Relaxed structures: TlBr

In TlBr, every Tl atom was replaced by Ag or In. Each began in the structure of TlBr, and the atoms and the lattice relaxed within its symmetry.

TlBr (Fm-3m), relaxed in vdW-DF3-opt1 (Quantum ESPRESSO):
{"group": "Fm-3m", "cell": {"a": 6.566}, "sites": [["Br", "4b", 0, 0, 0.5], ["Tl", "4a", 0, 0, 0]]}

InBr (Fm-3m), unstable to distortion according to a learned potential, relaxed in r2SCAN (our DFT code):
{"group": "Fm-3m", "cell": {"a": 6.626}, "sites": [["Br", "4b", 0, 0, 0.5], ["In", "4a", 0, 0, 0]]}

InBr (Fm-3m), unstable to distortion according to a learned potential, relaxed in vdW-DF3-opt1 (Quantum ESPRESSO):
{"group": "Fm-3m", "cell": {"a": 6.511}, "sites": [["Br", "4b", 0, 0, 0.5], ["In", "4a", 0, 0, 0]]}

InBr (Fm-3m), unstable to distortion according to a learned potential, relaxed in optB88-vdW (SIESTA):
{"group": "Fm-3m", "cell": {"a": 6.654}, "sites": [["Br", "4b", 0, 0, 0.5], ["In", "4a", 0, 0, 0]]}
